Relaxed surfaces of NaVO3 (Pbcn)

Miller indices refer to the conventional cell with roughly a = 10.0 Å, b = 9.4 Å, c = 5.9 Å. A slab's termination, or an adsorbate's site, needn't be the most stable one. Unless it was free, the lattice is the bulk crystal's, which may come from another functional.

A (110) slab (16 Na, 48 O and 16 V atoms), relaxed in r2SCAN:
80
Lattice="5.8868 0 0 0 13.7877 0 0 0 28.2091" pbc="T T F"
O 3.696 5.625 7.433
O 5.134 12.519 7.433
Na 4.342 0.836 7.877
Na 4.489 7.73 7.877
O 3.567 2.99 8.042
O 5.264 9.883 8.042
V 3.617 4.532 8.626
V 5.213 11.426 8.626
O 2.356 0.109 8.797
O 0.587 7.003 8.797
Na 1.747 2.217 9.455
Na 1.196 9.111 9.455
O 2.1 4.699 9.599
O 0.843 11.593 9.599
O 5.057 4.74 9.714
O 3.773 11.633 9.714
O 5.438 1.105 9.925
V 0.651 5.745 9.852
O 3.392 7.999 9.925
V 2.292 12.639 9.852
O 0.609 6.321 11.387
O 2.334 13.215 11.387
V 5.327 1.595 11.483
V 3.503 8.489 11.483
O 0.917 2.584 11.746
O 3.834 2.591 11.701
O 2.027 9.478 11.746
O 4.997 9.485 11.701
Na 4.454 5.08 12.111
Na 4.376 11.974 12.111
O 5.315 0.297 12.498
O 3.515 7.191 12.498
V 2.395 2.725 12.772
V 0.549 9.619 12.772
O 2.485 4.219 13.428
O 0.458 11.113 13.428
Na 1.497 6.328 13.496
Na 1.446 13.222 13.496
O 2.422 1.577 13.954
O 0.521 8.471 13.954
O 5.366 5.317 14.255
O 3.464 12.21 14.255
Na 4.441 0.566 14.714
Na 4.389 7.46 14.714
O 5.429 2.675 14.781
O 3.401 9.569 14.781
V 5.338 4.169 15.437
V 3.492 11.063 15.437
O 2.372 6.597 15.711
O 0.571 13.491 15.711
Na 1.51 1.814 16.098
Na 1.433 8.708 16.098
O 0.89 4.303 16.508
O 3.86 4.31 16.463
O 2.053 11.197 16.508
O 4.97 11.204 16.463
V 2.384 5.299 16.727
V 0.56 12.193 16.727
O 3.553 0.573 16.822
O 5.277 7.467 16.822
O 2.494 5.789 18.284
O 0.449 12.683 18.284
V 3.594 1.149 18.357
V 5.236 8.043 18.357
O 2.114 2.154 18.495
O 0.83 9.048 18.495
O 5.044 2.195 18.61
O 3.786 9.088 18.61
Na 4.691 4.677 18.754
Na 4.14 11.571 18.754
O 5.3 6.785 19.412
O 3.53 13.678 19.412
V 0.674 2.362 19.583
V 2.27 9.256 19.583
O 0.623 3.904 20.167
O 2.32 10.798 20.167
Na 1.398 6.058 20.332
Na 1.545 12.952 20.332
O 0.753 1.269 20.776
O 2.19 8.163 20.776

A (201) slab (24 Na, 72 O and 24 V atoms), relaxed in r2SCAN with the first 54 atoms held:
120
Lattice="9.4365 0 0 0 15.4814 0 0 0 28.5716" pbc="T T F"
V 0.842 11.757 11.714
O 8.495 2.657 11.781
O 5.66 6.504 11.755
O 2.379 2.789 11.901
O 4.657 13.772 11.852
O 0.062 10.227 12.234
V 5.56 12.286 12.334
V 3.876 3.195 12.416
O 9.375 5.254 12.516
O 7.057 12.692 12.848
O 4.78 1.709 12.897
V 8.594 3.724 13.035
O 3.777 8.977 12.994
O 0.942 12.825 12.968
O 7.098 9.074 13.144
Na 3.871 6.621 13.33
Na 7.383 6.621 13.33
Na 2.665 14.362 13.33
Na 8.589 14.362 13.33
O 7.098 4.169 13.517
V 8.594 9.519 13.626
O 0.942 0.418 13.693
O 3.777 4.266 13.666
O 7.057 0.551 13.812
O 4.78 11.533 13.763
O 9.375 7.989 14.145
V 3.876 10.048 14.245
V 5.56 0.957 14.327
O 0.062 3.016 14.427
O 2.379 10.454 14.76
O 4.657 14.952 14.808
V 0.842 1.486 14.946
O 5.66 6.739 14.906
O 8.495 10.586 14.879
O 2.339 6.836 15.055
Na 2.053 4.383 15.241
Na 5.565 4.383 15.241
Na 0.847 12.124 15.241
Na 6.772 12.124 15.241
O 2.339 1.93 15.428
V 0.842 7.28 15.537
O 5.66 2.027 15.577
O 8.495 13.661 15.604
O 4.657 9.295 15.674
O 2.379 13.794 15.723
O 0.062 5.75 16.056
V 5.56 7.809 16.156
V 3.876 14.2 16.238
O 9.375 0.777 16.338
O 7.057 8.215 16.671
O 4.78 12.714 16.72
O 3.777 4.5 16.817
O 0.942 8.348 16.79
V 8.594 14.728 16.857
O 2.765 0.63 7.663
O 2.217 7.336 8.422
O 0.429 14.677 8.454
V 1.721 0.405 8.846
O 4.26 13.324 9.118
O 7.374 13.617 9.073
O 4.577 6.079 9.211
O 1.017 1.872 9.272
Na 8.655 3.374 9.48
Na 2.54 3.572 9.543
V 3.263 7.26 9.617
Na 3.803 11.133 9.555
Na 7.378 11.439 9.61
V 8.802 14.029 9.706
O 0.704 4.998 9.797
O 5.323 0.21 9.909
O 3.832 8.804 9.935
O 7.035 4.931 9.982
V 4.231 14.526 10.219
O 9.399 12.407 10.321
O 2.558 15.259 10.342
V 5.575 5.388 10.511
O 9.211 7.379 10.763
O 4.649 3.909 10.99
V 0.68 6.067 11.045
O 8.625 15.086 10.99
O 5.685 11.202 11.066
O 2.404 6.698 11.167
O 2.345 11.3 11.251
Na 6.794 0.995 11.427
Na 0.83 1.191 11.53
Na 5.54 8.853 11.499
Na 1.935 8.965 11.633
Na 7.501 2.04 16.939
Na 8.607 9.814 17.042
Na 3.897 2.151 17.072
Na 2.642 10.009 17.145
O 7.092 15.186 17.321
O 7.033 4.307 17.405
V 8.756 4.937 17.526
O 3.751 15.284 17.506
O 4.787 7.096 17.582
O 0.812 11.4 17.582
O 0.226 3.625 17.809
V 3.862 5.617 18.061
O 6.879 11.227 18.23
O 0.037 14.078 18.251
V 5.205 11.96 18.353
O 5.604 2.201 18.637
O 2.401 6.074 18.589
O 4.113 10.795 18.663
O 8.732 6.006 18.774
V 0.634 12.456 18.866
V 6.174 3.745 18.954
Na 6.897 7.433 19.028
Na 2.058 15.046 18.962
Na 5.633 15.353 19.016
Na 0.782 7.63 19.091
O 8.42 9.132 19.3
O 4.86 4.926 19.361
O 2.063 12.869 19.498
O 5.176 13.161 19.453
V 7.715 10.599 19.726
O 7.22 3.668 20.15
O 9.008 11.809 20.117
O 6.671 10.374 20.909

A (201) slab (40 Na, 120 O and 40 V atoms), relaxed in r2SCAN with the first 54 atoms held:
200
Lattice="9.4365 0 0 0 15.4814 0 0 0 36.2166" pbc="T T F"
V 0.842 7.28 15.537
O 5.66 2.027 15.577
O 8.495 13.661 15.604
O 4.657 9.295 15.674
O 2.379 13.794 15.723
O 0.062 5.75 16.056
V 5.56 7.809 16.156
V 3.876 14.2 16.238
O 9.375 0.777 16.338
O 7.057 8.215 16.671
O 4.78 12.714 16.72
O 3.777 4.5 16.817
O 0.942 8.348 16.79
V 8.594 14.728 16.857
O 7.098 4.597 16.966
Na 3.871 2.144 17.153
Na 7.383 2.144 17.153
Na 2.665 9.885 17.153
Na 8.589 9.885 17.153
O 7.098 15.173 17.339
V 8.594 5.042 17.448
O 0.942 11.423 17.515
O 3.777 15.27 17.489
O 4.78 7.056 17.586
O 7.057 11.555 17.635
O 9.375 3.512 17.967
V 3.876 5.571 18.067
V 5.56 11.961 18.149
O 0.062 14.02 18.249
O 2.379 5.977 18.582
O 4.657 10.475 18.631
O 5.66 2.262 18.728
O 8.495 6.109 18.701
V 0.842 12.49 18.769
O 2.339 2.359 18.878
Na 0.847 7.647 19.064
Na 6.772 7.647 19.064
Na 2.053 15.387 19.064
Na 5.565 15.387 19.064
O 2.339 12.935 19.25
V 0.842 2.803 19.359
O 8.495 9.184 19.426
O 5.66 13.032 19.4
O 4.657 4.818 19.497
O 2.379 9.317 19.546
O 0.062 1.273 19.879
V 5.56 3.332 19.979
V 3.876 9.723 20.061
O 9.375 11.781 20.161
O 7.057 3.738 20.493
O 4.78 8.237 20.542
O 3.777 0.023 20.639
O 0.942 3.871 20.613
V 8.594 10.251 20.68
O 2.709 0.717 7.639
O 0.369 14.753 8.419
O 2.01 7.502 8.516
V 1.658 0.486 8.815
O 4.129 13.323 9.101
O 7.367 13.601 9.085
O 4.259 5.942 9.172
O 0.97 1.955 9.261
Na 8.607 3.451 9.448
Na 2.512 3.652 9.524
V 3.142 7.309 9.619
Na 3.728 11.111 9.557
O 6.841 4.891 9.704
Na 7.397 11.453 9.738
V 8.79 14.068 9.69
O 0.668 5.048 9.888
O 3.887 8.78 9.873
O 5.275 0.128 9.986
V 4.108 14.502 10.224
O 0.005 12.47 10.331
O 2.479 15.32 10.307
V 5.429 5.317 10.37
O 4.613 3.823 10.987
O 5.599 11.199 11.045
O 8.592 15.138 10.959
O 9.012 7.272 11.053
V 0.677 6.079 11.167
O 2.335 6.835 11.226
O 2.306 11.251 11.324
Na 6.762 1.044 11.403
Na 0.783 1.235 11.53
Na 5.518 8.852 11.477
O 5.61 6.47 11.566
O 8.431 2.747 11.751
V 0.822 11.802 11.752
Na 1.843 8.985 11.873
O 4.406 13.67 11.853
O 2.298 2.852 11.985
O 9.382 10.321 12.282
V 5.44 12.295 12.3
V 3.83 3.172 12.444
O 0.222 5.162 12.666
O 6.926 12.809 12.756
O 4.694 1.667 12.939
O 3.796 8.949 13.027
O 0.946 12.907 12.972
V 8.635 3.754 13.052
Na 7.403 6.671 13.084
O 7.031 9.087 13.181
Na 3.891 6.612 13.266
Na 8.56 14.39 13.265
Na 2.707 14.377 13.357
O 7.176 4.337 13.505
O 3.811 4.305 13.649
O 0.964 0.401 13.691
V 8.525 9.545 13.665
O 7.046 0.577 13.778
O 4.775 11.521 13.774
O 9.388 8.05 14.156
V 5.553 0.952 14.331
V 3.876 10.042 14.26
O 9.431 2.951 14.454
O 2.361 10.439 14.741
O 4.681 14.93 14.816
V 0.845 1.467 14.949
O 5.665 6.77 14.882
O 8.425 10.617 14.911
O 2.333 6.85 15.019
Na 2.055 4.39 15.202
Na 5.6 4.413 15.214
Na 0.838 12.135 15.244
Na 6.726 12.187 15.219
O 2.334 1.952 15.423
O 7.103 0.098 20.794
Na 2.71 5.345 20.998
Na 8.599 5.396 20.973
Na 3.837 13.119 21.003
Na 7.382 13.142 21.015
O 7.104 10.682 21.197
V 8.591 0.584 21.267
O 1.012 6.914 21.306
O 3.772 10.762 21.335
O 4.756 2.602 21.401
O 7.076 7.093 21.476
O 0.006 14.581 21.763
V 3.883 1.099 21.886
V 5.561 7.49 21.956
O 0.048 9.482 22.061
O 2.39 1.473 22.438
O 4.661 6.011 22.443
O 8.473 1.65 22.526
V 0.912 7.987 22.552
O 5.626 13.226 22.568
O 2.261 13.194 22.712
Na 6.73 3.154 22.859
Na 0.877 3.142 22.951
O 2.405 8.445 23.035
Na 5.546 10.92 22.951
Na 2.033 10.86 23.133
O 8.491 4.624 23.245
O 5.64 8.583 23.189
V 0.802 13.778 23.165
O 4.743 0.383 23.278
O 2.511 4.722 23.461
O 9.215 12.369 23.55
V 5.606 14.36 23.772
V 3.996 5.236 23.917
O 0.055 7.21 23.934
O 7.138 14.68 24.231
Na 7.593 8.546 24.343
O 5.03 3.862 24.363
V 8.614 5.73 24.465
O 1.006 14.785 24.465
Na 8.654 0.815 24.687
Na 3.918 8.679 24.74
O 3.827 11.062 24.651
Na 2.675 1.006 24.813
O 7.13 6.281 24.892
O 7.102 10.696 24.991
V 8.759 11.453 25.05
O 3.837 6.333 25.171
O 0.424 10.259 25.163
O 4.824 13.709 25.229
O 0.845 2.394 25.257
V 4.008 12.215 25.847
O 6.957 2.212 25.909
O 9.431 5.062 25.885
V 5.328 3.03 25.993
O 4.162 1.923 26.23
O 5.549 8.752 26.344
O 8.768 12.484 26.329
V 0.647 3.464 26.526
Na 2.039 6.079 26.478
O 2.595 12.641 26.513
V 6.295 10.223 26.597
Na 5.708 6.421 26.66
Na 6.925 13.879 26.692
Na 0.829 14.081 26.768
O 8.467 0.095 26.955
O 5.177 11.59 27.044
O 2.069 3.931 27.132
O 5.307 4.209 27.116
V 7.779 1.564 27.402
O 7.427 10.029 27.7
O 9.068 2.778 27.798
O 6.728 1.334 28.577

A (010) slab (16 Na, 48 O and 16 V atoms), relaxed in r2SCAN:
80
Lattice="5.8868 0 0 0 10.0525 0 0 0 33.6523" pbc="T T F"
O 5.549 3.635 7.495
O 3.281 6.417 7.495
Na 1.472 5.026 7.863
O 5.471 1.319 8.843
O 3.36 8.733 8.843
Na 1.472 0 8.964
V 5.389 2.956 8.961
V 3.442 7.096 8.961
O 3.858 3.527 9.773
O 0.958 3.571 9.838
O 1.986 6.481 9.838
O 4.972 6.525 9.773
Na 4.415 0 10.54
O 2.412 1.276 10.658
V 2.422 2.931 10.652
V 0.521 7.121 10.652
O 0.531 8.777 10.658
Na 4.415 5.026 11.835
O 5.368 1.448 12.121
O 3.462 8.605 12.121
O 2.52 3.529 12.171
O 0.423 6.523 12.171
Na 1.472 0 12.402
O 5.368 3.748 13.528
O 3.462 6.304 13.528
V 5.351 2.101 13.621
Na 1.472 5.026 13.63
V 3.479 7.951 13.621
O 0.966 1.5 14.394
O 1.978 8.553 14.394
O 3.913 1.508 14.532
O 4.918 8.545 14.532
V 2.405 2.103 15.304
Na 4.415 5.026 15.314
V 0.538 7.95 15.304
O 2.403 3.748 15.415
O 0.54 6.305 15.415
Na 4.415 0 16.517
O 2.425 1.442 16.798
O 0.518 8.611 16.798
O 5.368 3.584 16.855
O 3.462 6.468 16.855
Na 1.472 5.026 17.136
O 5.347 1.278 18.237
O 3.483 8.774 18.237
Na 1.472 0 18.339
V 5.349 2.924 18.348
V 3.481 7.129 18.348
O 0.969 3.519 19.12
O 1.974 6.534 19.12
O 3.909 3.526 19.259
O 4.921 6.526 19.259
Na 4.415 0 20.023
V 2.407 2.925 20.032
V 0.536 7.127 20.032
O 2.425 1.278 20.125
O 0.518 8.774 20.125
Na 4.415 5.026 21.25
O 5.464 1.497 21.481
O 2.424 3.578 21.531
O 0.519 6.474 21.531
O 3.366 8.556 21.481
Na 1.472 0 21.817
V 5.366 2.095 23
O 5.355 3.75 22.995
O 3.475 6.302 22.995
V 3.465 7.958 23
Na 1.472 5.026 23.112
O 3.901 1.455 23.814
O 4.929 8.597 23.814
O 0.915 1.499 23.879
O 2.028 8.553 23.879
V 2.445 2.07 24.692
Na 4.415 5.026 24.688
V 0.498 7.983 24.692
O 2.527 3.707 24.809
O 0.416 6.345 24.809
Na 4.415 0 25.789
O 2.606 1.391 26.157
O 0.338 8.661 26.157

A (012) slab (32 Na, 96 O and 32 V atoms), relaxed in r2SCAN with the first 60 atoms held:
160
Lattice="10.0525 0 0 0 19.7698 0 0 0 26.2422" pbc="T T F"
O 8.602 2.995 11.219
O 3.752 6.44 11.247
O 6.477 12.841 11.231
V 2.106 6.345 11.278
Na 0 9.514 11.266
O 3.519 0.649 11.483
O 3.519 10.416 11.52
Na 5.026 8.363 11.625
O 8.778 11.5 11.625
V 7.132 11.404 11.652
O 3.752 14.527 11.807
V 2.106 14.623 11.78
Na 0 17.664 11.807
O 8.545 5.608 11.949
O 8.545 15.611 11.912
O 3.575 3.262 12.213
O 1.451 13.186 12.201
Na 5.026 16.512 12.166
O 8.778 19.587 12.186
V 7.132 19.682 12.154
O 8.602 8.337 12.636
O 6.477 18.26 12.624
V 2.92 1.841 12.683
O 1.274 1.935 12.652
Na 5.026 5.01 12.671
O 1.507 5.912 12.925
O 1.507 15.915 12.888
Na 0 3.859 13.03
O 6.3 6.996 13.03
V 7.946 6.9 13.057
O 1.274 10.023 13.212
V 2.92 10.118 13.185
Na 5.026 13.16 13.212
O 6.534 11.106 13.317
O 6.534 1.104 13.354
O 3.575 8.682 13.606
Na 0 12.008 13.571
O 6.3 15.083 13.591
V 7.946 15.177 13.559
O 1.451 18.528 13.618
O 6.477 3.832 14.041
O 8.602 13.756 14.029
Na 0 0.506 14.076
V 2.106 17.107 14.088
O 3.752 17.201 14.057
O 3.519 1.408 14.33
O 3.519 11.411 14.293
O 8.778 2.492 14.435
Na 5.026 19.124 14.435
V 7.132 2.396 14.462
O 3.752 5.518 14.617
V 2.106 5.614 14.59
Na 0 8.656 14.617
O 8.545 6.602 14.722
O 8.545 16.369 14.759
O 1.451 4.178 15.011
Na 5.026 7.504 14.976
O 8.778 10.579 14.995
V 7.132 10.673 14.964
O 3.575 14.024 15.023
O 6.22 4.604 6.894
O 2.528 5.876 7.761
O 6.738 9.638 7.819
Na 5.065 11.153 7.87
O 6.87 19.289 7.863
O 1.148 17.039 8.122
O 2.019 3.261 8.196
Na 9.57 10.254 8.171
Na 9.821 18.846 8.332
O 6.303 2.338 8.421
V 6.179 4.101 8.386
Na 4.126 7.454 8.441
O 6.028 13.305 8.367
O 3.634 16.132 8.54
Na 5.354 17.703 8.476
V 7.175 0.789 8.836
O 8.784 1.054 8.787
V 2.715 4.605 8.768
O 3.538 9.593 8.78
O 4.531 4.376 9.005
O 8.215 11.974 8.978
O 3.897 19.405 8.963
O 7.709 4.75 9.164
V 2.179 16.468 9.231
V 7.064 8.919 9.276
O 3.471 12.193 9.301
Na 9.675 6.556 9.412
O 8.722 8.572 9.372
V 7.25 13.201 9.431
O 8.351 14.587 9.354
O 6.109 7.585 9.546
Na 4.307 14.219 9.539
O 1.398 0.271 9.619
O 1.168 10.776 9.678
Na 0.368 2.287 9.784
V 2.866 10.727 9.805
O 8.716 17.392 9.824
Na 0.267 12.813 10.148
O 1.557 14.979 10.105
O 1.62 5.004 10.209
O 6.274 16.214 10.199
V 2.799 19.397 10.159
V 7.919 16.05 10.306
Na 4.901 2.212 10.441
O 6.591 0.4 10.508
O 6.563 10.126 10.637
O 2.432 17.663 10.568
O 1.383 7.696 10.701
V 7.739 4.339 10.924
O 6.178 3.943 11.175
O 1.152 13.075 15.067
V 2.713 12.679 15.318
O 6.409 9.322 15.541
O 1.537 6.893 15.605
O 1.565 16.619 15.734
O 7.458 19.125 15.674
Na 9.927 14.806 15.802
V 2.893 0.968 15.936
O 1.248 0.805 16.043
O 6.646 12.015 16.033
O 6.584 2.039 16.137
Na 5.293 4.206 16.094
V 7.826 17.391 16.083
V 7.892 6.292 16.437
O 3.69 19.396 16.418
Na 5.395 14.732 16.458
O 6.195 6.242 16.564
O 6.424 16.748 16.623
Na 9.333 2.799 16.703
O 1.083 9.434 16.696
V 2.224 3.818 16.811
Na 4.649 10.462 16.83
O 3.325 2.431 16.888
O 8.497 4.826 16.941
O 3.696 8.446 16.87
V 7.205 0.55 17.011
V 2.038 8.1 16.966
O 2.682 12.269 17.079
O 9.557 12.643 17.237
O 3.189 5.044 17.264
O 8.924 17.383 17.279
V 2.149 16.229 17.406
O 8.564 7.426 17.462
V 7.741 12.414 17.474
O 3.758 15.964 17.455
O 8.661 0.886 17.702
Na 9.153 9.564 17.802
O 1.276 14.681 17.821
Na 0.327 19.085 17.766
O 1.002 3.714 17.875
V 1.152 12.918 17.857
Na 4.795 17.942 17.91
O 7.045 13.757 18.046
Na 4.543 6.765 18.071
O 6.174 19.749 18.12
Na 0.038 5.865 18.372
O 1.711 7.38 18.423
O 1.844 17.5 18.38
O 7.554 11.143 18.481
O 1.193 12.414 19.348

A (110) slab (16 Na, 48 O and 16 V atoms), relaxed in r2SCAN:
80
Lattice="5.8868 0 0 0 13.7877 0 0 0 30.0047" pbc="T T F"
O 5.142 0.755 7.463
O 3.688 7.649 7.463
V 5.331 1.427 8.893
V 3.499 8.321 8.893
O 1.021 2.309 8.978
O 1.922 9.203 8.978
O 3.956 2.598 9.209
O 4.874 9.492 9.209
Na 4.289 4.971 9.664
Na 4.542 11.865 9.664
O 5.327 0.199 10.035
O 3.503 7.093 10.035
V 2.384 2.631 10.059
V 0.559 9.525 10.059
O 2.282 4.165 10.654
O 0.661 11.059 10.654
Na 1.554 6.304 11.06
Na 1.389 13.198 11.06
O 2.392 1.51 11.288
O 0.551 8.404 11.288
O 5.373 5.319 11.705
O 3.457 12.213 11.705
Na 4.398 0.61 12.14
Na 4.432 7.504 12.14
O 5.375 2.704 12.334
O 3.455 9.598 12.334
V 5.387 4.216 12.94
V 3.444 11.11 12.94
O 2.452 6.651 13.176
O 0.492 13.545 13.176
Na 1.498 1.853 13.427
Na 1.445 8.747 13.427
O 1.021 4.308 13.889
O 1.923 11.201 13.889
O 3.958 4.411 14.025
O 4.873 11.305 14.025
O 3.432 0.592 14.247
V 2.45 5.361 14.204
O 5.398 7.486 14.247
V 0.493 12.255 14.204
V 3.436 1.097 15.8
O 2.455 5.867 15.758
V 5.394 7.991 15.8
O 0.488 12.761 15.758
O 1.929 2.048 15.979
O 1.014 8.942 15.979
O 4.866 2.151 16.116
O 3.964 9.045 16.116
Na 4.389 4.606 16.578
Na 4.441 11.499 16.578
O 5.395 6.702 16.829
O 3.435 13.595 16.829
V 0.5 2.243 17.064
V 2.443 9.137 17.064
O 0.512 3.754 17.67
O 2.432 10.648 17.67
Na 1.488 5.848 17.864
Na 1.455 12.742 17.864
O 0.514 1.14 18.299
O 2.43 8.033 18.299
O 3.495 4.949 18.717
O 5.336 11.842 18.717
Na 4.333 0.154 18.945
Na 4.497 7.048 18.945
O 3.605 2.294 19.35
O 5.225 9.188 19.35
V 3.503 3.827 19.945
V 5.328 10.721 19.945
O 0.56 6.259 19.97
O 2.384 13.153 19.97
Na 1.598 1.487 20.341
Na 1.345 8.381 20.341
O 1.93 3.86 20.796
O 1.013 10.754 20.796
O 4.866 4.149 21.027
O 3.965 11.043 21.027
V 0.556 5.031 21.112
V 2.387 11.925 21.112
O 0.745 5.703 22.541
O 2.199 12.597 22.541

A (111) slab (24 Na, 72 O and 24 V atoms), relaxed in r2SCAN with the first 60 atoms held:
120
Lattice="11.1222 0 0 3.1158 11.2249 0 0 0 29.9469" pbc="T T F"
O 0.514 0.716 11.922
O 9.41 6.546 11.883
O 3.815 6.555 11.864
O 12.224 6.585 11.931
O 4.478 3.379 12.132
O 2.641 8.954 12.208
V 11.551 2.213 12.609
Na 2.521 4.573 12.592
Na 9.64 10.186 12.592
O 4.564 0.587 12.707
O 6.558 8.416 12.767
Na 8.601 4.429 12.882
V 10.694 6.789 12.865
Na 4.598 10.042 12.882
O 8.481 0.048 13.266
O 6.645 5.624 13.342
O 10.02 2.417 13.543
O 7.308 2.447 13.61
O 1.712 2.457 13.591
O 10.608 8.286 13.552
V 8.564 1.498 14.048
V 6.561 7.122 14.025
O 10.561 5.503 14.108
Na 5.501 3.746 14.257
Na 12.62 9.359 14.257
V 4.432 0.373 14.483
O 3.489 4.956 14.685
O 3.304 10.658 14.901
O 6.017 10.73 14.885
O 8.831 10.668 14.882
O 7.818 7.347 15.046
O 2.291 7.337 15.065
O 5.105 7.275 15.062
O 4.517 1.824 15.262
V 3.575 6.407 15.463
Na 2.505 3.034 15.69
Na 9.625 8.646 15.69
O 8.567 1.277 15.838
V 10.564 5.282 15.899
V 4.561 10.883 15.922
O 11.821 4.333 16.337
O 6.294 4.323 16.356
O 9.108 4.363 16.403
O 11.636 9.719 16.395
O 1.362 1.157 16.605
O 10.648 6.732 16.681
Na 10.528 2.351 17.065
Na 6.524 7.963 17.065
V 11.551 11.216 17.082
O 3.442 6.193 17.24
O 4.564 9.589 17.18
V 7.578 4.567 17.338
Na 5.485 2.207 17.355
Na 12.604 7.819 17.355
O 8.481 9.051 17.739
O 3.529 3.401 17.814
O 6.905 0.195 18.016
O 7.492 6.064 18.025
O 4.192 0.225 18.083
O 9.718 0.235 18.064
O 4.359 8.837 7.746
O 9.267 10.723 8.195
Na 9.826 1.508 8.316
Na 12.664 6.41 8.338
O 7.811 2.665 8.419
O 11.7 2.652 8.723
O 10.838 5.252 9.135
O 2.971 10.62 9.135
V 3.784 9.176 9.19
O 2.284 4.656 9.58
V 11.87 4.026 9.671
O 2.642 7.856 9.679
Na 1.433 0.908 9.763
Na 8.765 5.74 9.785
V 9.246 10.826 9.778
V 7.652 2.553 10.043
O 6.875 7.228 10.264
O 6.09 1.413 10.435
O 5.175 9.367 10.447
O 10.64 10.229 10.381
O 3.346 1.606 10.495
O 9.008 1.764 10.578
O 7.964 9.759 10.588
O 7.502 4.088 10.754
V 6.678 8.65 10.987
Na 5.613 5.265 11.197
Na 12.748 10.923 11.204
V 2.545 7.488 11.443
V 4.595 1.87 11.465
O 11.611 3.53 11.45
O 7.517 3.25 18.496
V 3.411 4.91 18.482
V 8.577 10.517 18.504
Na 2.394 1.515 18.75
Na 9.496 7.082 18.743
V 4.444 9.355 18.96
O 11.627 2.692 19.193
O 10.12 5.016 19.369
O 3.158 8.246 19.359
O 4.661 5.174 19.452
O 1.916 5.367 19.512
O 5.947 8.638 19.5
O 11.604 7.776 19.566
O 4.247 10.777 19.683
V 11.477 4.227 19.904
Na 10.363 1.04 20.162
Na 6.574 5.872 20.184
V 12.998 7.179 20.169
V 7.258 2.754 20.276
O 8.48 10.149 20.268
O 5.722 2.124 20.367
O 8.29 1.528 20.812
O 8.151 7.385 20.812
V 7.338 8.829 20.757
O 7.429 4.128 21.224
O 11.317 4.115 21.528
Na 6.465 0.37 21.609
Na 9.303 5.273 21.631
O 12.978 7.282 21.752
O 6.763 9.169 22.201

A (100) slab (16 Na, 48 O and 16 V atoms), relaxed in r2SCAN:
80
Lattice="5.8868 0 0 0 9.4365 0 0 0 34.925" pbc="T T F"
Na 1.398 3.808 7.707
Na 2.162 7.78 8.418
O 2.34 5.58 8.628
O 5.329 3.74 8.688
O 5.556 7.445 8.689
O 3.76 0.095 8.941
O 0.951 0.341 8.972
O 2.53 2.645 9.179
V 5.356 8.852 9.47
V 2.432 1.09 9.654
V 5.282 3.858 10.312
V 2.354 5.514 10.279
O 2.371 7.075 10.804
O 0.895 4.678 10.911
O 3.862 4.812 10.926
O 5.336 2.367 11
O 5.36 8.575 11.1
O 2.429 0.995 11.296
Na 4.449 6.784 12.332
Na 1.479 8.577 12.411
Na 4.429 0.855 12.497
Na 1.404 2.71 12.494
O 0.54 0.924 13.725
O 3.487 8.448 13.689
O 0.506 7.045 13.84
O 3.451 2.369 13.938
O 1.976 4.646 13.948
O 4.931 4.755 13.936
V 0.532 5.56 14.526
V 3.482 3.877 14.558
V 3.488 8.551 15.338
V 0.545 0.806 15.369
O 4.93 0.013 15.947
O 1.991 9.333 15.947
O 0.516 2.297 16.04
O 3.457 7.056 15.993
O 3.486 3.796 16.205
O 0.529 5.678 16.171
Na 1.462 3.873 17.449
Na 4.41 2.053 17.459
Na 4.425 5.563 17.476
Na 1.477 7.384 17.466
O 2.401 5.641 18.72
O 5.358 3.759 18.754
O 2.43 2.38 18.932
O 5.371 7.14 18.885
O 3.896 0.104 18.978
O 0.957 9.423 18.978
V 2.398 0.886 19.587
V 5.342 8.631 19.556
V 5.355 3.876 20.399
V 2.405 5.559 20.367
O 0.956 4.681 20.989
O 3.911 4.79 20.977
O 2.436 7.068 20.987
O 5.381 2.391 21.085
O 2.4 0.989 21.236
O 5.346 8.512 21.2
Na 4.482 6.727 22.431
Na 1.458 8.582 22.428
Na 4.407 0.86 22.514
Na 1.437 2.652 22.593
O 3.457 8.442 23.629
O 0.526 0.861 23.825
O 0.551 7.069 23.925
O 2.025 4.624 23.999
O 4.992 4.758 24.014
O 3.516 2.361 24.121
V 3.533 3.923 24.646
V 0.605 5.578 24.613
V 3.455 8.347 25.271
V 0.531 0.584 25.455
O 3.357 6.792 25.746
O 4.936 9.095 25.953
O 2.126 9.341 25.984
O 0.331 1.992 26.236
O 0.558 5.697 26.237
O 3.547 3.857 26.297
Na 3.725 1.657 26.507
Na 4.489 5.628 27.218
